Relaxed surfaces of Al4ZnNb10 (P2/m)

Miller indices refer to the conventional cell with roughly a = 9.9 Å, b = 5.2 Å, c = 9.9 Å, beta = 90.0°. A slab's termination, or an adsorbate's site, needn't be the most stable one. Unless it was free, the lattice is the bulk crystal's, which may come from another functional.

A (101) slab (16 Al, 40 Nb and 4 Zn atoms), relaxed in r2SCAN with the first 22 atoms held:
60
Lattice="5.1621 0 0 0 14.0404 0 0 0 27.5131" pbc="T T F"
Nb 0 7.033 11.621
Al 0 2.298 11.741
Zn 0 11.763 11.764
Al 0 0 13.089
Nb 2.581 1.443 13.084
Nb 1.278 4.471 13.099
Nb 3.885 4.471 13.099
Al 2.581 7.02 13.089
Nb 1.278 9.569 13.08
Nb 3.885 9.569 13.08
Nb 2.581 12.597 13.095
Zn 0 2.277 14.414
Al 0 11.743 14.437
Nb 0 7.008 14.557
Nb 2.581 2.85 15.44
Al 2.581 5.652 15.397
Al 2.581 8.384 15.391
Nb 2.581 11.187 15.451
Nb 1.306 0.003 15.641
Nb 3.856 0.003 15.641
Nb 0 9.391 15.948
Nb 0 4.642 15.953
Al 0 4.832 7.464
Zn 0 9.242 7.501
Nb 0 0.011 7.899
Al 2.581 1.381 8.315
Al 2.581 12.694 8.284
Nb 2.581 4.265 8.411
Nb 2.581 9.867 8.478
Nb 1.287 6.998 8.709
Nb 3.875 6.998 8.709
Nb 0 2.372 8.919
Nb 0 11.727 8.954
Nb 0 4.633 10.208
Nb 0 9.436 10.157
Nb 1.313 0.012 10.53
Nb 3.849 0.012 10.53
Nb 2.581 2.861 10.698
Nb 2.581 11.197 10.705
Al 2.581 5.648 10.809
Al 2.581 8.392 10.797
Nb 0 2.35 17.277
Nb 0 11.669 17.268
Nb 1.296 7.03 17.606
Nb 3.867 7.03 17.606
Al 2.581 1.307 17.789
Nb 2.581 4.109 17.801
Nb 2.581 9.911 17.771
Al 2.581 12.712 17.8
Nb 0 0.003 18.838
Zn 0 4.786 18.831
Al 0 9.296 18.82
Nb 2.581 5.739 19.847
Nb 1.312 2.53 19.899
Nb 3.85 2.53 19.899
Nb 2.581 8.444 20.025
Nb 1.331 11.518 19.96
Nb 3.831 11.518 19.96
Al 2.581 0.011 20.222
Al 0 7.009 20.246

A (101) slab (16 Al, 40 Nb and 4 Zn atoms), relaxed in r2SCAN with the first 19 atoms held:
60
Lattice="5.1621 0 0 0 14.0404 0 0 0 28.7085" pbc="T T F"
Al 0 0 12.946
Nb 2.581 1.443 12.941
Al 2.581 7.02 12.946
Nb 1.278 9.569 12.937
Nb 3.885 9.569 12.937
Nb 1.278 4.471 12.956
Nb 3.885 4.471 12.956
Nb 2.581 12.597 12.952
Zn 0 2.277 14.272
Al 0 11.743 14.294
Nb 0 7.008 14.414
Al 2.581 8.384 15.248
Nb 2.581 2.85 15.297
Al 2.581 5.652 15.255
Nb 2.581 11.187 15.309
Nb 1.306 0.003 15.498
Nb 3.856 0.003 15.498
Nb 0 4.642 15.81
Nb 0 9.391 15.806
Nb 0 14.032 7.754
Al 2.581 1.355 8.121
Al 2.581 12.685 8.121
Nb 2.581 4.295 8.367
Nb 2.581 9.773 8.385
Nb 1.325 7.029 8.653
Nb 3.837 7.029 8.653
Nb 0 2.347 8.788
Nb 0 11.707 8.804
Nb 0 4.644 9.986
Nb 0 9.411 10.003
Nb 1.31 0.005 10.374
Nb 3.853 0.005 10.374
Nb 2.581 2.866 10.517
Nb 2.581 11.185 10.536
Al 2.581 5.644 10.698
Al 2.581 8.4 10.695
Nb 0 7.022 11.504
Al 0 2.307 11.584
Zn 0 11.762 11.61
Nb 0 2.344 17.09
Nb 0 11.707 17.097
Nb 1.307 7.012 17.479
Nb 3.855 7.012 17.479
Nb 2.581 9.924 17.643
Al 2.581 1.334 17.668
Nb 2.581 4.126 17.661
Al 2.581 12.709 17.686
Zn 0 4.763 18.574
Al 0 9.307 18.568
Nb 0 0.003 18.67
Nb 1.247 2.547 19.828
Nb 3.915 2.547 19.828
Nb 2.581 8.408 19.799
Nb 2.581 5.558 19.901
Nb 1.257 11.512 19.861
Nb 3.905 11.512 19.861
Al 2.581 0.007 20.045
Al 0 7.018 20.124
Al 0 4.643 21.128
Zn 0 9.39 21.106

A (001) slab (16 Al, 40 Nb and 4 Zn atoms), relaxed in r2SCAN with the first 33 atoms held:
60
Lattice="5.1621 0 0 0 9.9301 0 0 0 34.1011" pbc="T T F"
Nb 1.278 6.763 11.805
Nb 3.885 6.763 11.805
Nb 2.581 9.584 12.337
Nb 0 3.938 12.569
Al 2.581 2.376 12.953
Nb 0 1.27 13.271
Al 2.581 4.968 13.615
Nb 0 8.666 13.959
Al 2.581 7.56 14.277
Nb 0 5.998 14.661
Nb 2.581 0.352 14.893
Nb 1.278 3.173 15.425
Nb 3.885 3.173 15.425
Al 0 0.677 16.003
Al 2.581 5.633 16.215
Nb 1.306 8.129 16.779
Nb 3.856 8.129 16.779
Nb 0 5.313 17.322
Nb 2.581 1.022 17.556
Zn 0 2.553 17.907
Nb 2.581 3.683 18.227
Al 0 0.006 18.581
Nb 2.581 6.259 18.935
Zn 0 7.389 19.255
Nb 2.581 8.92 19.605
Nb 0 4.629 19.84
Nb 1.306 1.813 20.383
Nb 3.856 1.813 20.383
Al 2.581 4.308 20.947
Al 0 9.265 21.159
Nb 1.278 6.769 21.737
Nb 3.885 6.769 21.737
Nb 2.581 9.59 22.269
Nb 0 5.213 7.489
Nb 2.581 1.104 8.044
Zn 0 2.532 7.98
Nb 2.581 3.756 8.339
Al 0 9.885 8.57
Nb 2.581 6.202 9.047
Zn 0 7.398 9.313
Nb 2.581 8.909 9.701
Nb 0 4.646 9.862
Nb 1.303 1.79 10.448
Nb 3.859 1.79 10.448
Al 2.581 4.292 11.039
Al 0 9.263 11.202
Nb 0 3.96 22.492
Al 2.581 2.37 22.887
Nb 0 1.306 23.236
Al 2.581 4.967 23.545
Nb 0 8.678 23.93
Al 2.581 7.531 24.161
Nb 0 5.928 24.704
Nb 2.581 0.345 24.921
Nb 1.25 3.161 25.249
Nb 3.912 3.161 25.249
Al 0 0.719 26.076
Al 2.581 5.623 26.128
Nb 1.223 8.136 26.473
Nb 3.94 8.136 26.473

A (100) slab (16 Al, 40 Nb and 4 Zn atoms), relaxed in r2SCAN with the first 33 atoms held:
60
Lattice="5.1621 0 0 0 9.9319 0 0 0 34.132" pbc="T T F"
Nb 1.306 1.803 11.837
Nb 3.856 1.803 11.837
Nb 0 4.623 12.376
Nb 2.581 8.908 12.626
Al 0 7.354 12.971
Nb 2.581 6.244 13.294
Al 0 0 13.643
Nb 2.581 3.688 13.991
Al 0 2.578 14.315
Nb 2.581 1.024 14.66
Nb 0 5.309 14.91
Nb 1.306 8.129 15.449
Nb 3.856 8.129 15.449
Al 2.581 5.627 16.016
Zn 0 0.673 16.19
Nb 1.278 3.154 16.812
Nb 3.885 3.154 16.812
Nb 2.581 0.352 17.32
Nb 0 6.01 17.579
Al 2.581 7.563 17.944
Nb 0 8.67 18.265
Al 2.581 4.963 18.608
Nb 0 1.256 18.95
Al 2.581 2.363 19.272
Nb 0 3.916 19.637
Nb 2.581 9.574 19.896
Nb 1.278 6.772 20.404
Nb 3.885 6.772 20.404
Zn 0 9.254 21.026
Al 2.581 4.299 21.2
Nb 1.306 1.797 21.767
Nb 3.856 1.797 21.767
Nb 0 4.617 22.306
Nb 2.581 0.248 7.536
Nb 0 6.036 7.99
Al 2.581 7.495 7.974
Nb 0 8.679 8.396
Al 2.581 4.951 8.614
Nb 0 1.187 9.059
Al 2.581 2.39 9.332
Nb 0 3.94 9.722
Nb 2.581 9.577 9.93
Nb 1.28 6.763 10.483
Nb 3.882 6.763 10.483
Zn 0 9.245 11.121
Al 2.581 4.313 11.245
Nb 2.581 8.911 22.546
Al 0 7.33 22.912
Nb 2.581 6.261 23.273
Al 0 9.91 23.554
Nb 2.581 3.696 23.937
Al 0 2.562 24.201
Nb 2.581 0.935 24.701
Nb 0 5.282 24.957
Nb 1.327 8.116 25.277
Nb 3.835 8.116 25.277
Zn 0 0.66 26.032
Al 2.581 5.658 26.095
Nb 1.402 3.126 26.51
Nb 3.76 3.126 26.51

A (10-1) slab (16 Al, 40 Nb and 4 Zn atoms), relaxed in r2SCAN with the first 22 atoms held:
60
Lattice="5.1621 0 0 0 14.0487 0 0 0 27.468" pbc="T T F"
Nb 2.581 7.02 11.603
Al 2.581 2.303 11.681
Al 2.581 11.741 11.678
Al 2.581 0.001 13.046
Nb 1.306 4.474 13.049
Nb 3.856 4.474 13.049
Al 0 7.026 13.046
Nb 1.306 9.577 13.042
Nb 3.856 9.577 13.042
Nb 0 12.582 13.034
Nb 0 1.469 13.058
Al 2.581 2.31 14.414
Al 2.581 11.748 14.41
Nb 2.581 7.031 14.489
Zn 0 5.701 15.323
Al 0 8.374 15.343
Nb 0 2.866 15.424
Nb 0 11.191 15.417
Nb 1.278 0.011 15.595
Nb 3.885 0.011 15.595
Nb 2.581 4.675 15.896
Nb 2.581 9.388 15.899
Al 2.581 4.838 7.426
Al 2.581 9.233 7.428
Nb 2.581 14.026 7.902
Al 0 1.355 8.255
Zn 0 12.687 8.291
Nb 0 4.254 8.356
Nb 0 9.815 8.387
Nb 1.299 7.028 8.654
Nb 3.863 7.028 8.654
Nb 2.581 2.366 8.858
Nb 2.581 11.671 8.88
Nb 2.581 4.632 10.161
Nb 2.581 9.411 10.168
Nb 1.271 0.002 10.481
Nb 3.892 0.002 10.481
Nb 0 2.867 10.642
Nb 0 11.171 10.647
Al 0 5.665 10.761
Zn 0 8.354 10.783
Nb 2.581 2.346 17.237
Nb 2.581 11.701 17.223
Nb 1.283 7.026 17.588
Nb 3.879 7.026 17.588
Zn 0 1.28 17.749
Nb 0 4.112 17.731
Nb 0 9.939 17.721
Al 0 12.759 17.759
Al 2.581 4.759 18.761
Al 2.581 9.308 18.771
Nb 2.581 14.021 18.854
Nb 1.269 2.527 19.856
Nb 3.893 2.527 19.856
Nb 0 5.595 19.865
Nb 0 8.446 19.868
Nb 1.257 11.543 19.902
Nb 3.905 11.543 19.902
Al 0 0.009 20.168
Al 2.581 7.034 20.208

A (010) slab (16 Al, 40 Nb and 4 Zn atoms), relaxed in r2SCAN with the first 30 atoms held:
60
Lattice="9.9301 0 0 0.0058 9.9319 0 0 0 23.8267" pbc="T T F"
Nb 6.253 0.354 9.971
Nb 8.914 1.025 9.971
Al 4.302 2.366 9.971
Nb 9.584 3.688 9.971
Al 2.376 4.304 9.971
Al 4.968 4.966 9.971
Al 7.56 5.628 9.971
Nb 0.352 6.244 9.971
Al 5.633 7.566 9.971
Nb 1.022 8.907 9.971
Nb 3.683 9.578 9.971
Nb 1.807 1.802 11.246
Nb 8.129 8.13 11.246
Nb 6.763 3.156 11.275
Nb 3.173 6.776 11.275
Al 0 0 12.552
Zn 7.383 0.674 12.552
Nb 4.623 1.259 12.552
Al 9.259 2.578 12.552
Nb 3.938 3.92 12.552
Nb 1.27 4.622 12.552
Nb 8.666 5.31 12.552
Nb 5.998 6.012 12.552
Al 0.677 7.354 12.552
Nb 5.313 8.673 12.552
Zn 2.553 9.258 12.552
Nb 6.763 3.156 13.83
Nb 3.173 6.776 13.83
Nb 1.807 1.802 13.858
Nb 8.129 8.13 13.858
Al 9.241 2.573 7.449
Al 0.695 7.359 7.449
Al 0 0 7.518
Zn 7.364 0.669 7.482
Nb 4.631 1.28 7.49
Nb 1.303 4.622 7.471
Nb 8.633 5.309 7.471
Nb 5.305 8.652 7.49
Zn 2.572 9.263 7.482
Nb 3.91 3.914 7.59
Nb 6.026 6.018 7.59
Nb 1.897 1.904 8.512
Nb 6.697 3.229 8.543
Nb 3.238 6.703 8.543
Nb 8.039 8.028 8.512
Nb 6.272 0.394 15.038
Nb 8.891 1.023 15.025
Nb 1.045 8.909 15.025
Nb 3.664 9.538 15.038
Nb 9.552 3.646 15.07
Nb 0.384 6.286 15.07
Al 4.287 2.347 15.188
Al 2.353 4.299 15.186
Al 4.968 4.966 15.158
Al 7.583 5.633 15.186
Al 5.649 7.584 15.188
Nb 1.472 1.544 16.274
Nb 7.088 2.834 16.295
Nb 2.848 7.098 16.295
Nb 8.464 8.388 16.274

A (201) slab (24 Al, 60 Nb and 6 Zn atoms), relaxed in r2SCAN with the first 41 atoms held:
90
Lattice="5.1621 0 0 0 22.2023 0 0 0 29.0227" pbc="T T F"
Nb 1.278 17.964 11.719
Nb 3.885 17.964 11.719
Nb 2.581 3.454 11.805
Nb 2.581 10.843 11.832
Nb 0 5.315 11.901
Nb 0 15.067 12.31
Al 0 2.606 12.591
Al 2.581 6.094 12.749
Al 2.581 13.514 12.678
Nb 2.581 20.832 12.691
Nb 0 12.38 12.886
Al 0 0 13.143
Nb 0 9.822 13.399
Al 2.581 16.109 13.537
Nb 2.581 1.371 13.594
Al 2.581 8.688 13.607
Al 0 19.596 13.694
Nb 0 7.136 13.975
Nb 0 16.887 14.384
Nb 2.581 11.36 14.453
Nb 2.581 18.748 14.481
Nb 1.278 4.239 14.566
Nb 3.885 4.239 14.566
Zn 0 1.741 15.12
Nb 1.306 14.124 15.163
Nb 3.856 14.124 15.163
Al 2.581 6.66 15.364
Zn 0 11.578 15.607
Nb 1.306 21.398 15.564
Nb 3.856 21.398 15.564
Nb 1.278 9.081 16.161
Nb 3.885 9.081 16.161
Nb 2.581 16.774 16.247
Nb 2.581 1.96 16.274
Nb 0 18.634 16.343
Nb 0 6.183 16.752
Al 0 15.925 17.033
Al 2.581 4.631 17.12
Nb 2.581 11.949 17.133
Al 2.581 19.413 17.191
Nb 0 3.497 17.328
Nb 2.581 19.706 7.573
Al 2.581 0.214 8.189
Nb 0 1.597 8.247
Nb 2.581 7.665 8.527
Nb 0 21.221 8.519
Al 0 8.928 8.622
Al 2.581 2.784 9.048
Nb 0 18.745 9.014
Al 2.581 17.501 9.147
Nb 2.581 10.074 9.243
Al 0 6.33 9.26
Nb 0 16.015 9.762
Nb 0 3.536 9.951
Nb 2.581 5.493 10.042
Nb 2.581 20.23 10.005
Nb 1.285 13.063 10.287
Nb 3.877 13.063 10.287
Zn 0 10.588 10.624
Nb 1.308 0.817 10.734
Nb 3.854 0.817 10.734
Al 2.581 15.51 10.846
Nb 1.289 8.077 11.156
Nb 3.873 8.077 11.156
Zn 0 20.469 11.199
Al 0 13.325 17.574
Nb 0 0.907 17.867
Al 2.581 7.221 17.956
Al 2.581 21.954 18.025
Al 0 10.728 18.111
Nb 2.581 14.713 18.179
Nb 0 20.356 18.568
Nb 0 8.04 18.805
Nb 2.581 2.423 18.908
Nb 2.581 9.848 18.91
Nb 1.301 17.544 18.919
Nb 3.861 17.544 18.919
Nb 1.275 5.288 19.545
Nb 3.887 5.288 19.545
Zn 0 15.046 19.516
Nb 1.309 12.471 19.902
Nb 3.853 12.471 19.902
Al 2.581 19.961 19.872
Zn 0 2.758 20.046
Nb 1.222 0.259 20.366
Nb 3.94 0.259 20.366
Nb 2.581 7.862 20.633
Nb 0 9.881 20.732
Al 0 7.107 21.384
Al 2.581 10.545 21.576

A (011) slab (24 Al, 60 Nb and 6 Zn atoms), relaxed in r2SCAN with the first 30 atoms held:
90
Lattice="9.9301 0 0 0.0058 11.1933 0 0 0 27.9215" pbc="T T F"
Nb 9.584 4.463 11.97
Nb 5.313 10.076 11.979
Nb 1.807 2.201 12.232
Nb 3.173 7.804 12.238
Zn 2.553 10.595 12.249
Al 2.376 5.009 12.254
Al 0 0 12.56
Al 4.968 5.597 12.56
Zn 7.383 0.598 12.87
Nb 6.763 3.39 12.882
Al 7.56 6.184 12.865
Nb 8.129 8.992 12.887
Nb 4.623 1.117 13.14
Nb 0.352 6.73 13.149
Al 9.259 2.287 13.748
Al 5.633 7.903 13.758
Nb 3.938 3.478 14.367
Nb 1.022 9.094 14.377
Nb 1.807 0.996 14.549
Nb 3.173 6.601 14.551
Nb 1.27 4.101 14.691
Nb 3.683 9.689 14.686
Nb 8.666 4.711 15.008
Nb 6.259 10.317 15.013
Nb 6.763 2.211 15.149
Nb 8.129 7.816 15.15
Nb 5.998 5.335 15.332
Nb 8.92 10.912 15.322
Al 4.302 0.909 15.941
Al 0.677 6.525 15.951
Nb 5.227 1.265 7.64
Nb 9.688 6.832 7.611
Zn 2.539 1.87 7.725
Al 2.422 7.442 7.691
Nb 1.848 4.724 7.814
Nb 3.11 10.346 7.849
Al 0.049 2.345 7.989
Al 4.95 7.945 8.024
Zn 7.383 2.981 8.298
Nb 6.762 5.853 8.35
Al 7.56 8.552 8.271
Nb 8.156 0.279 8.393
Nb 4.648 3.442 8.656
Nb 0.343 9.062 8.655
Al 9.26 4.634 9.19
Al 5.638 10.25 9.204
Nb 0.985 0.228 9.705
Nb 3.954 5.832 9.695
Nb 1.778 3.419 9.976
Nb 3.198 8.997 9.969
Nb 3.681 0.863 10.094
Nb 1.278 6.472 10.101
Nb 6.259 1.486 10.423
Nb 8.658 7.073 10.41
Nb 6.78 4.613 10.552
Nb 8.111 10.175 10.559
Nb 8.933 2.084 10.701
Nb 5.984 7.719 10.729
Al 4.303 3.272 11.38
Al 0.68 8.885 11.392
Nb 9.594 2.049 16.588
Nb 5.304 7.66 16.591
Al 2.382 2.652 16.821
Zn 2.542 8.236 16.804
Nb 3.152 5.434 16.929
Nb 1.835 11.031 16.924
Al 4.962 3.243 17.131
Al 0.017 8.836 17.127
Al 7.552 3.836 17.385
Zn 7.402 9.439 17.37
Nb 6.755 1.034 17.534
Nb 8.143 6.618 17.526
Nb 0.355 4.344 17.712
Nb 4.637 9.919 17.688
Al 5.623 5.495 18.435
Al 9.273 11.075 18.414
Nb 3.96 1.048 18.846
Nb 1.005 6.66 18.878
Nb 1.344 1.732 19.218
Nb 3.168 4.007 19.189
Nb 3.615 7.363 19.196
Nb 1.803 9.593 19.194
Nb 8.575 2.411 19.51
Nb 6.368 8.035 19.496
Nb 6.113 2.871 19.696
Nb 8.798 8.447 19.703
Nb 6.759 10.803 19.749
Nb 8.14 5.22 19.753
Al 0.714 4.242 20.447
Al 4.253 9.86 20.436

A (110) slab (24 Al, 60 Nb and 6 Zn atoms), relaxed in r2SCAN with the first 30 atoms held:
90
Lattice="9.9319 0 0 -0.0058 11.1917 0 0 0 27.9397" pbc="T T F"
Nb 5.309 1.124 11.98
Nb 9.574 6.738 11.97
Nb 3.154 3.401 12.236
Nb 1.797 8.987 12.238
Al 2.578 0.596 12.254
Al 2.363 6.185 12.258
Al 0 0 12.564
Al 4.963 5.596 12.564
Nb 8.129 2.205 12.89
Al 7.563 5.007 12.87
Nb 6.772 7.791 12.892
Al 7.349 10.595 12.874
Nb 4.617 10.068 13.149
Nb 0.352 4.453 13.158
Zn 9.254 8.932 13.739
Al 5.627 3.296 13.76
Nb 1.024 2.093 14.385
Nb 3.916 7.699 14.38
Nb 3.154 4.604 14.549
Nb 1.797 10.192 14.556
Nb 3.688 1.5 14.694
Nb 1.256 7.09 14.696
Nb 6.244 0.881 15.015
Nb 8.67 6.482 15.012
Nb 8.129 3.381 15.153
Nb 6.772 8.969 15.159
Nb 8.908 0.288 15.323
Nb 6.01 5.873 15.329
Al 4.299 10.277 15.949
Zn 0.673 4.641 15.969
Nb 5.221 9.941 7.633
Al 2.412 3.75 7.684
Nb 9.68 4.359 7.668
Al 2.545 9.345 7.685
Nb 3.124 0.881 7.82
Nb 1.838 6.465 7.839
Al 4.941 3.245 8.006
Al 0.017 8.791 8.011
Al 7.564 2.632 8.275
Al 7.349 8.215 8.289
Nb 6.744 5.321 8.373
Nb 8.176 10.918 8.363
Nb 0.345 2.121 8.671
Nb 4.624 7.727 8.652
Al 5.637 0.944 9.206
Zn 9.245 6.593 9.19
Nb 3.947 5.36 9.697
Nb 1.004 10.956 9.684
Nb 3.19 2.196 9.977
Nb 1.781 7.79 9.984
Nb 1.271 4.723 10.104
Nb 3.686 10.319 10.1
Nb 8.661 4.124 10.42
Nb 6.236 9.705 10.428
Nb 8.106 1.006 10.56
Nb 6.79 6.594 10.563
Nb 5.992 3.5 10.705
Nb 8.914 9.111 10.702
Zn 0.672 2.272 11.408
Al 4.298 7.915 11.389
Nb 5.303 3.546 16.602
Nb 9.585 9.151 16.597
Al 2.573 2.952 16.817
Al 2.375 8.536 16.823
Nb 1.825 0.161 16.939
Nb 3.152 5.758 16.928
Al 0.003 2.363 17.128
Al 4.959 7.95 17.13
Al 7.356 1.76 17.393
Al 7.548 7.357 17.383
Nb 8.13 4.564 17.544
Nb 6.754 10.166 17.539
Nb 4.623 1.26 17.714
Nb 0.343 6.843 17.721
Zn 9.26 0.161 18.419
Al 5.624 5.708 18.444
Nb 1.013 4.512 18.863
Nb 3.954 10.115 18.86
Nb 1.775 1.609 19.183
Nb 3.604 3.878 19.22
Nb 3.165 7.188 19.177
Nb 1.334 9.517 19.188
Nb 6.322 3.184 19.52
Nb 8.541 8.837 19.48
Nb 6.74 0.394 19.749
Nb 8.804 2.747 19.691
Nb 8.17 6.009 19.733
Nb 6.111 8.294 19.705
Al 4.226 1.346 20.443
Zn 0.713 7.044 20.405

A (102) slab (24 Al, 60 Nb and 6 Zn atoms), relaxed in r2SCAN with the first 30 atoms held:
90
Lattice="5.1621 0 0 0 22.1999 0 0 0 27.6844" pbc="T T F"
Nb 0 7.112 11.833
Zn 0 19.621 12.121
Nb 2.581 1.367 12.196
Al 2.581 8.682 12.188
Al 2.581 16.108 12.256
Nb 0 9.813 12.398
Al 0 0 12.657
Nb 0 12.387 12.917
Al 2.581 6.092 13.059
Al 2.581 13.518 13.127
Nb 2.581 20.833 13.119
Zn 0 2.579 13.194
Nb 0 15.088 13.482
Nb 0 5.309 13.906
Nb 2.581 3.447 13.986
Nb 2.581 10.841 13.956
Nb 1.278 17.955 14.063
Nb 3.885 17.955 14.063
Nb 1.306 8.071 14.68
Nb 3.856 8.071 14.68
Al 0 20.447 14.663
Al 2.581 15.54 14.879
Nb 1.306 0.81 15.077
Nb 3.856 0.81 15.077
Al 0 10.634 15.095
Nb 1.278 13.126 15.694
Nb 3.885 13.126 15.694
Nb 2.581 5.434 15.772
Nb 2.581 20.24 15.801
Nb 0 3.572 15.852
Nb 0 20.634 7.72
Al 2.581 22.02 7.728
Zn 0 10.798 7.886
Al 2.581 7.242 7.982
Nb 0 0.917 8.059
Al 0 13.332 8.073
Nb 2.581 14.582 8.082
Al 2.581 19.474 8.544
Nb 0 3.5 8.605
Al 2.581 4.703 8.582
Nb 2.581 12.067 8.736
Zn 0 15.872 8.751
Nb 0 6.276 9.13
Nb 2.581 2.073 9.374
Nb 0 18.726 9.439
Nb 2.581 16.743 9.53
Nb 1.267 9.05 9.66
Nb 3.895 9.05 9.66
Al 0 11.617 10.254
Nb 1.313 21.43 10.259
Nb 3.849 21.43 10.259
Al 2.581 6.639 10.464
Nb 1.294 14.124 10.636
Nb 3.868 14.124 10.636
Al 0 1.743 10.675
Nb 1.276 4.215 11.203
Nb 3.886 4.215 11.203
Nb 2.581 11.347 11.338
Nb 0 16.897 11.342
Nb 2.581 18.76 11.27
Nb 0 16.003 16.245
Zn 0 6.316 16.544
Al 2.581 17.557 16.618
Al 2.581 2.799 16.722
Nb 2.581 10.254 16.66
Nb 0 18.652 16.868
Al 0 8.89 17.081
Nb 0 21.263 17.404
Al 2.581 0.241 17.545
Al 2.581 14.938 17.481
Nb 2.581 7.494 17.612
Zn 0 11.47 17.598
Nb 0 1.858 18.056
Nb 1.322 4.715 18.451
Nb 3.84 4.715 18.451
Nb 2.581 19.727 18.495
Nb 2.581 12.338 18.565
Nb 0 14.136 18.557
Nb 1.287 16.911 19.006
Nb 3.875 16.911 19.006
Al 0 7.145 19.128
Al 2.581 2.28 19.386
Nb 1.333 9.675 19.4
Nb 3.829 9.675 19.4
Al 0 19.426 19.666
Nb 1.215 21.965 19.888
Nb 3.947 21.965 19.888
Nb 2.581 6.966 20.113
Nb 2.581 14.36 20.08
Nb 0 12.164 20.195

A (20-1) slab (24 Al, 60 Nb and 6 Zn atoms), relaxed in r2SCAN with the first 30 atoms held:
90
Lattice="5.1621 0 0 0 22.2128 0 0 0 27.7259" pbc="T T F"
Nb 2.581 13.79 11.83
Al 2.581 4.042 12.114
Nb 0 8.061 12.23
Al 0 15.334 12.216
Zn 0 0.537 12.323
Nb 2.581 16.472 12.423
Al 2.581 6.664 12.683
Nb 2.581 19.069 12.942
Zn 0 12.791 13.042
Nb 0 5.268 13.135
Al 0 20.208 13.149
Al 2.581 9.287 13.251
Nb 2.581 21.751 13.535
Nb 2.581 12 13.909
Nb 0 10.133 14.034
Nb 0 17.511 13.969
Nb 1.306 2.42 14.093
Nb 3.856 2.42 14.093
Al 2.581 4.912 14.705
Nb 1.278 14.733 14.708
Nb 3.885 14.733 14.708
Al 0 0 14.903
Nb 1.278 7.479 15.098
Nb 3.885 7.479 15.098
Al 2.581 17.301 15.101
Nb 1.306 19.793 15.712
Nb 3.856 19.793 15.712
Nb 0 4.702 15.836
Nb 0 12.079 15.772
Nb 2.581 10.213 15.896
Nb 2.581 5.085 7.748
Al 0 6.433 7.742
Al 2.581 17.4 7.842
Nb 2.581 7.558 8.042
Zn 0 13.863 8.094
Al 2.581 19.987 8.134
Nb 0 21.255 8.092
Zn 0 3.956 8.6
Nb 2.581 10.18 8.633
Al 0 11.367 8.599
Al 2.581 0.365 8.715
Nb 0 18.652 8.751
Nb 2.581 12.892 9.212
Nb 2.581 3.169 9.45
Nb 0 8.702 9.37
Nb 0 1.203 9.567
Nb 1.312 15.753 9.692
Nb 3.85 15.753 9.692
Nb 1.271 5.894 10.284
Nb 3.891 5.894 10.284
Al 2.581 18.288 10.283
Al 0 13.294 10.515
Al 2.581 8.401 10.667
Nb 1.285 20.807 10.657
Nb 3.877 20.807 10.657
Nb 1.307 10.87 11.22
Nb 3.855 10.87 11.22
Nb 0 3.187 11.271
Nb 2.581 1.333 11.381
Nb 0 18.024 11.371
Nb 2.581 0.465 16.251
Al 2.581 12.933 16.53
Al 0 2.012 16.642
Nb 0 16.942 16.67
Zn 0 9.438 16.774
Nb 2.581 3.117 16.908
Al 2.581 15.569 17.099
Nb 2.581 5.737 17.44
Zn 0 21.648 17.436
Al 0 6.939 17.565
Nb 0 14.162 17.608
Al 2.581 18.186 17.683
Nb 2.581 8.511 18.13
Nb 0 4.211 18.517
Nb 1.261 11.389 18.479
Nb 3.901 11.389 18.479
Nb 2.581 20.868 18.52
Nb 0 19.065 18.666
Nb 1.304 1.385 19.025
Nb 3.858 1.385 19.025
Al 2.581 13.819 19.159
Al 0 8.957 19.405
Nb 1.241 16.356 19.415
Nb 3.921 16.356 19.415
Al 2.581 3.913 19.697
Nb 1.343 6.446 19.913
Nb 3.819 6.446 19.913
Nb 0 13.593 20.118
Nb 0 21.174 20.079
Nb 2.581 18.972 20.224

A (10-2) slab (24 Al, 60 Nb and 6 Zn atoms), relaxed in r2SCAN with the first 30 atoms held:
90
Lattice="5.1621 0 0 0 22.2103 0 0 0 27.7173" pbc="T T F"
Nb 2.581 21.76 11.83
Al 2.581 9.279 12.113
Nb 0 5.275 12.204
Zn 0 20.234 12.201
Al 0 12.776 12.294
Nb 2.581 19.08 12.421
Al 2.581 6.664 12.68
Nb 2.581 16.459 12.939
Al 0 0.553 13.065
Al 2.581 4.049 13.247
Nb 0 8.053 13.155
Zn 0 15.305 13.158
Nb 2.581 13.779 13.529
Nb 2.581 1.34 13.913
Nb 0 3.202 14.026
Nb 0 18.027 13.959
Nb 1.306 10.907 14.097
Nb 3.856 10.907 14.097
Al 2.581 8.422 14.708
Nb 1.278 20.789 14.699
Nb 3.885 20.789 14.699
Al 0 13.328 14.9
Nb 1.278 5.868 15.101
Nb 3.885 5.868 15.101
Al 2.581 18.235 15.093
Nb 1.306 15.75 15.704
Nb 3.856 15.75 15.704
Nb 0 1.244 15.774
Nb 0 8.63 15.841
Nb 2.581 3.107 15.887
Nb 2.581 8.189 7.733
Zn 0 6.872 7.783
Al 2.581 18.138 7.84
Nb 2.581 5.73 8.048
Al 0 21.692 8.02
Nb 0 14.319 8.099
Al 2.581 15.569 8.139
Nb 2.581 3.117 8.646
Al 0 9.374 8.559
Zn 0 1.915 8.682
Al 2.581 12.981 8.731
Nb 0 16.917 8.759
Nb 2.581 0.37 9.182
Nb 0 4.616 9.42
Nb 2.581 10.151 9.426
Nb 0 12.125 9.565
Nb 1.311 19.811 9.673
Nb 3.851 19.811 9.673
Nb 1.271 7.413 10.278
Nb 3.891 7.413 10.278
Al 2.581 17.275 10.29
Al 0 0.003 10.509
Al 2.581 4.914 10.664
Nb 1.285 14.759 10.663
Nb 3.877 14.759 10.663
Nb 1.31 2.447 11.209
Nb 3.853 2.447 11.209
Nb 0 10.125 11.267
Nb 2.581 11.987 11.372
Nb 0 17.521 11.375
Nb 2.581 12.867 16.227
Al 2.581 0.393 16.536
Zn 0 11.355 16.609
Nb 0 18.582 16.659
Al 0 3.878 16.764
Nb 2.581 10.237 16.916
Al 2.581 19.966 17.095
Nb 2.581 7.581 17.432
Zn 0 6.382 17.54
Al 0 13.909 17.479
Nb 0 21.369 17.616
Al 2.581 17.348 17.673
Nb 2.581 4.771 18.123
Nb 1.264 1.955 18.498
Nb 3.898 1.955 18.498
Nb 0 9.122 18.513
Nb 2.581 14.675 18.564
Nb 0 16.481 18.644
Nb 1.304 11.912 19.001
Nb 3.858 11.912 19.001
Al 2.581 21.716 19.157
Al 0 4.401 19.411
Nb 1.243 19.178 19.412
Nb 3.919 19.178 19.412
Al 2.581 9.433 19.721
Nb 1.345 6.922 19.874
Nb 3.817 6.922 19.874
Nb 0 14.398 20.091
Nb 0 21.929 20.12
Nb 2.581 16.624 20.23
